Relaxed structures from a DFT study of B in place of Al at the 180° domain wall on (21-30) in wurtzite AlN

They can include metastable forms and reference structures, such as a clean host or a free molecule. Learned potentials proposed many of the starting structures, and made any amorphous part.

The defect with the wall at one place (Al107BN108), relaxed in r2SCAN+rVV10:
216
Lattice="9.6921 0 0 0 8.5401 0 0 3.0522 28.6031" pbc="T T T"
N 2.54 0.247 0.384
N 7.386 0.247 0.384
Al 4.472 0.26 0.391
Al 9.319 0.26 0.391
N 0.117 2.071 0.74
Al 2.05 2.057 0.742
N 4.963 2.071 0.74
Al 6.896 2.057 0.742
N 2.538 5.744 1.447
N 7.385 5.744 1.447
Al 4.473 5.749 1.455
Al 9.32 5.749 1.456
N 0.13 7.573 1.788
Al 2.031 7.565 1.779
N 4.976 7.572 1.787
Al 6.877 7.566 1.779
N 2.551 2.691 2.491
Al 4.455 2.691 2.487
N 7.398 2.691 2.491
Al 9.301 2.691 2.489
N 0.129 4.519 2.849
Al 2.033 4.522 2.841
N 4.975 4.519 2.846
Al 6.879 4.522 2.84
N 2.55 8.18 3.548
N 7.396 8.18 3.548
Al 4.455 8.183 3.552
Al 9.302 8.183 3.554
N 0.127 1.473 3.906
Al 2.034 1.47 3.904
N 4.973 1.473 3.903
Al 6.88 1.47 3.904
N 2.55 5.128 4.61
Al 4.456 5.129 4.612
N 7.397 5.128 4.609
Al 9.303 5.129 4.615
N 0.128 6.961 4.963
Al 2.035 6.96 4.96
N 4.974 6.96 4.96
Al 6.881 6.96 4.959
N 2.55 2.08 5.668
Al 4.458 2.08 5.667
N 7.397 2.08 5.667
Al 9.304 2.081 5.671
N 0.128 3.911 6.031
Al 2.034 3.91 6.024
N 4.974 3.911 6.023
Al 6.882 3.911 6.022
N 2.551 7.569 6.724
Al 4.458 7.57 6.724
N 7.397 7.569 6.723
Al 9.304 7.571 6.727
N 0.128 0.862 7.085
Al 2.035 0.86 7.079
N 4.975 0.86 7.077
Al 6.882 0.86 7.077
N 2.548 4.518 7.791
Al 4.456 4.519 7.787
N 7.4 4.519 7.786
Al 9.306 4.52 7.801
N 0.129 6.356 8.141
Al 2.035 6.352 8.137
N 4.974 6.351 8.134
Al 6.882 6.351 8.134
N 2.553 1.468 8.84
Al 4.459 1.469 8.84
N 7.397 1.469 8.84
Al 9.303 1.473 8.851
N 0.129 3.296 9.227
Al 2.035 3.295 9.205
N 4.974 3.299 9.197
Al 6.883 3.3 9.195
N 2.551 6.963 9.9
Al 4.457 6.961 9.897
N 7.399 6.962 9.895
Al 9.306 6.968 9.905
N 0.13 8.809 10.273
Al 2.035 8.797 10.255
N 4.975 8.791 10.251
Al 6.883 8.79 10.25
N 2.544 3.892 10.974
Al 4.463 3.896 10.966
N 7.406 3.912 10.951
Al 9.304 3.914 11.005
N 0.137 5.737 11.296
Al 2.04 5.732 11.304
N 4.971 5.733 11.299
Al 6.877 5.736 11.297
N 2.543 9.416 12.017
Al 4.463 9.41 12.013
N 7.408 9.39 12.011
Al 9.306 9.405 12.057
Al 1.992 2.701 12.408
N 5.03 2.689 12.369
Al 6.944 2.687 12.364
N 0.067 2.743 12.548
N 7.405 6.342 13.049
N 2.547 6.325 13.072
Al 4.463 6.33 13.065
Al 9.304 6.29 13.052
N 0.138 8.132 13.409
Al 2.041 8.162 13.406
N 4.97 8.168 13.407
Al 6.877 8.165 13.402
N 2.606 3.298 14.107
Al 4.48 3.292 14.114
N 7.604 3.299 14.107
B 9.204 3.276 14.114
N 0.071 4.925 14.421
Al 1.989 5.066 14.45
N 5.032 5.102 14.454
Al 6.944 5.111 14.459
Al 9.302 8.817 15.124
N 2.549 8.815 15.156
Al 4.463 8.812 15.165
N 7.412 8.783 15.154
N 0.048 2.206 15.331
Al 1.999 2.102 15.436
N 5.036 2.078 15.476
Al 6.981 2.078 15.483
N 2.528 5.739 16.175
Al 9.323 5.727 16.171
Al 4.476 5.751 16.18
N 7.398 5.753 16.202
N 0.123 7.572 16.514
Al 2.053 7.558 16.528
N 4.961 7.565 16.543
Al 6.901 7.557 16.541
Al 0.174 2.731 17.269
N 2.105 2.681 17.277
Al 5.093 2.701 17.305
N 7.024 2.699 17.321
Al 2.627 4.486 17.655
N 4.564 4.501 17.66
Al 7.491 4.512 17.68
N 9.419 4.525 17.673
Al 0.214 8.185 18.363
N 2.148 8.181 18.362
Al 5.057 8.19 18.375
N 6.993 8.188 18.372
Al 2.645 10.008 18.677
N 4.553 10.018 18.694
Al 7.508 10.005 18.705
N 9.406 10.014 18.679
Al 0.237 5.135 19.412
N 2.139 5.129 19.408
Al 5.072 5.131 19.407
N 6.976 5.137 19.419
Al 2.654 6.962 19.756
N 4.557 6.96 19.765
Al 7.499 6.965 19.763
N 9.404 6.962 19.762
Al 0.233 10.625 20.456
N 2.138 10.62 20.455
Al 5.075 10.623 20.465
N 6.983 10.621 20.467
Al 2.654 3.908 20.82
N 4.56 3.912 20.823
Al 7.498 3.911 20.824
N 9.406 3.913 20.82
Al 0.232 7.572 21.527
N 2.137 7.569 21.524
Al 5.077 7.571 21.529
N 6.983 7.571 21.529
Al 2.652 9.402 21.871
N 4.559 9.402 21.876
Al 7.499 9.402 21.878
N 9.407 9.405 21.872
Al 0.23 4.52 22.585
N 2.137 4.519 22.583
Al 5.076 4.52 22.586
N 6.983 4.521 22.586
Al 2.653 6.351 22.937
N 4.56 6.351 22.939
Al 7.5 6.351 22.939
N 9.407 6.352 22.937
Al 0.23 10.012 23.641
N 2.138 10.01 23.639
Al 5.076 10.011 23.643
N 6.984 10.011 23.643
Al 2.655 3.301 23.993
N 4.561 3.302 23.997
Al 7.501 3.302 23.995
N 9.407 3.302 23.997
Al 0.232 6.961 24.701
N 2.138 6.958 24.701
Al 5.077 6.961 24.702
N 6.984 6.959 24.703
Al 2.655 8.789 25.05
N 4.561 8.791 25.056
Al 7.502 8.789 25.052
N 9.408 8.792 25.055
Al 0.232 3.909 25.765
N 2.136 3.912 25.758
Al 5.078 3.909 25.765
N 6.982 3.912 25.76
Al 2.656 5.74 26.117
N 4.559 5.74 26.114
Al 7.502 5.74 26.118
N 9.406 5.74 26.114
Al 0.234 9.406 26.825
N 2.135 9.399 26.816
Al 5.08 9.406 26.826
N 6.982 9.399 26.817
Al 2.638 11.222 27.149
N 4.573 11.227 27.159
Al 7.484 11.222 27.15
N 9.419 11.227 27.159
Al 0.216 6.374 27.863
N 2.148 6.36 27.865
Al 5.062 6.374 27.863
N 6.995 6.36 27.866
Al 2.638 8.171 28.214
N 4.571 8.184 28.221
Al 7.485 8.171 28.214
N 9.418 8.184 28.221

The defect with the wall at one place (Al107BN108), relaxed in r2SCAN+rVV10:
216
Lattice="9.6921 0 0 0 8.5401 0 0 3.0522 28.6031" pbc="T T T"
N 2.54 0.247 0.384
N 7.387 0.247 0.384
Al 4.473 0.26 0.391
Al 9.319 0.26 0.392
N 0.117 2.071 0.74
Al 2.05 2.057 0.742
N 4.963 2.071 0.74
Al 6.896 2.057 0.742
N 2.538 5.744 1.447
N 7.385 5.744 1.447
Al 4.473 5.748 1.456
Al 9.32 5.749 1.456
N 0.13 7.572 1.788
Al 2.031 7.565 1.779
N 4.976 7.572 1.788
Al 6.878 7.565 1.779
N 2.551 2.691 2.491
Al 4.455 2.691 2.487
N 7.398 2.691 2.491
Al 9.301 2.691 2.489
N 0.128 4.519 2.849
Al 2.033 4.521 2.841
N 4.975 4.519 2.847
Al 6.879 4.522 2.84
N 2.549 8.18 3.548
N 7.395 8.18 3.548
Al 4.455 8.183 3.552
Al 9.301 8.183 3.554
N 0.126 1.473 3.906
Al 2.033 1.47 3.905
N 4.973 1.473 3.903
Al 6.879 1.47 3.904
N 2.549 5.128 4.61
Al 4.455 5.129 4.612
N 7.396 5.128 4.609
Al 9.302 5.129 4.615
N 0.126 6.961 4.963
Al 2.034 6.96 4.96
N 4.972 6.96 4.96
Al 6.88 6.96 4.959
N 2.549 2.08 5.668
Al 4.456 2.081 5.667
N 7.396 2.08 5.667
Al 9.302 2.081 5.671
N 0.126 3.911 6.032
Al 2.033 3.911 6.024
N 4.972 3.911 6.023
Al 6.88 3.911 6.022
N 2.549 7.57 6.724
Al 4.456 7.57 6.723
N 7.396 7.57 6.723
Al 9.302 7.572 6.727
N 0.126 0.863 7.085
Al 2.033 0.861 7.079
N 4.973 0.86 7.077
Al 6.88 0.86 7.077
N 2.546 4.518 7.792
Al 4.454 4.519 7.787
N 7.398 4.519 7.786
Al 9.304 4.52 7.801
N 0.126 6.356 8.141
Al 2.032 6.352 8.137
N 4.972 6.351 8.134
Al 6.88 6.351 8.133
N 2.55 1.469 8.84
Al 4.457 1.469 8.839
N 7.395 1.47 8.84
Al 9.301 1.474 8.851
N 0.126 3.297 9.228
Al 2.032 3.296 9.206
N 4.971 3.299 9.197
Al 6.881 3.3 9.195
N 2.548 6.963 9.9
Al 4.454 6.961 9.896
N 7.396 6.962 9.894
Al 9.304 6.97 9.905
Al 6.88 8.791 10.249
N 0.127 8.811 10.273
Al 2.032 8.798 10.255
N 4.972 8.792 10.251
N 2.54 3.892 10.975
Al 4.459 3.897 10.966
N 7.403 3.913 10.95
Al 9.3 3.917 11.004
N 0.134 5.739 11.295
Al 2.037 5.734 11.303
N 4.967 5.733 11.299
Al 6.874 5.737 11.296
N 2.538 9.417 12.016
Al 4.458 9.41 12.011
N 7.405 9.391 12.008
Al 9.302 9.405 12.056
Al 1.988 2.701 12.411
N 5.027 2.688 12.369
Al 6.941 2.687 12.363
N 0.062 2.746 12.551
N 7.402 6.344 13.049
N 2.543 6.327 13.073
Al 4.461 6.33 13.068
Al 9.301 6.291 13.053
N 0.134 8.134 13.409
Al 2.037 8.165 13.408
N 4.967 8.169 13.405
Al 6.875 8.168 13.401
N 2.601 3.296 14.108
Al 4.475 3.296 14.106
N 7.598 3.294 14.105
B 9.201 3.289 14.099
N 0.063 4.922 14.417
Al 1.987 5.064 14.442
N 5.029 5.104 14.455
Al 6.943 5.109 14.452
Al 9.3 8.812 15.124
N 2.545 8.816 15.157
Al 4.46 8.802 15.163
N 7.406 8.786 15.152
N 0.065 2.201 15.348
Al 1.987 2.111 15.466
N 5.03 2.084 15.495
Al 6.94 2.082 15.501
N 2.544 5.729 16.184
Al 4.457 5.736 16.201
N 7.408 5.737 16.215
Al 9.301 5.705 16.195
N 0.119 7.56 16.51
Al 2.053 7.558 16.523
N 4.961 7.56 16.541
Al 6.903 7.557 16.535
N 2.526 2.692 17.225
Al 4.473 2.709 17.231
N 7.394 2.711 17.25
Al 9.316 2.744 17.196
N 0.126 4.528 17.605
Al 2.055 4.508 17.593
N 4.955 4.519 17.604
Al 6.889 4.511 17.6
Al 0.216 8.184 18.357
N 2.147 8.171 18.36
Al 5.063 8.192 18.372
N 6.997 8.183 18.366
Al 2.631 9.984 18.71
N 4.565 10.002 18.713
Al 7.5 9.992 18.713
N 9.433 10.006 18.683
Al 0.22 5.141 19.435
N 2.156 5.134 19.427
Al 5.056 5.14 19.438
N 6.992 5.138 19.429
Al 2.659 6.956 19.757
N 4.56 6.965 19.768
Al 7.504 6.958 19.758
N 9.406 6.964 19.762
Al 0.236 10.623 20.45
N 2.138 10.621 20.463
Al 5.082 10.621 20.459
N 6.988 10.622 20.462
Al 2.658 3.909 20.817
N 4.561 3.907 20.826
Al 7.503 3.913 20.816
N 9.407 3.909 20.82
Al 0.235 7.575 21.527
N 2.14 7.571 21.525
Al 5.081 7.574 21.532
N 6.987 7.572 21.527
Al 2.657 9.401 21.877
N 4.564 9.405 21.879
Al 7.503 9.402 21.878
N 9.41 9.406 21.872
Al 0.234 4.519 22.587
N 2.14 4.518 22.584
Al 5.081 4.519 22.589
N 6.987 4.519 22.584
Al 2.656 6.35 22.936
N 4.563 6.351 22.938
Al 7.502 6.351 22.937
N 9.41 6.351 22.936
Al 0.233 10.012 23.641
N 2.14 10.01 23.642
Al 5.079 10.011 23.644
N 6.987 10.011 23.642
Al 2.657 3.301 23.995
N 4.563 3.302 23.999
Al 7.504 3.302 23.995
N 9.409 3.302 23.997
Al 0.234 6.961 24.701
N 2.14 6.958 24.701
Al 5.08 6.961 24.702
N 6.987 6.958 24.702
Al 2.658 8.788 25.051
N 4.564 8.791 25.056
Al 7.504 8.788 25.051
N 9.41 8.791 25.055
Al 0.234 3.909 25.766
N 2.138 3.912 25.759
Al 5.08 3.909 25.767
N 6.984 3.912 25.76
Al 2.658 5.74 26.118
N 4.561 5.74 26.114
Al 7.504 5.74 26.118
N 9.408 5.74 26.114
Al 0.235 9.405 26.825
N 2.137 9.398 26.817
Al 5.081 9.405 26.826
N 6.983 9.398 26.817
Al 2.639 11.222 27.15
N 4.574 11.226 27.159
Al 7.485 11.222 27.15
N 9.42 11.226 27.159
Al 0.217 6.374 27.863
N 2.15 6.36 27.866
Al 5.063 6.374 27.864
N 6.996 6.36 27.866
Al 2.639 8.171 28.214
N 4.572 8.184 28.221
Al 7.486 8.171 28.214
N 9.418 8.184 28.221
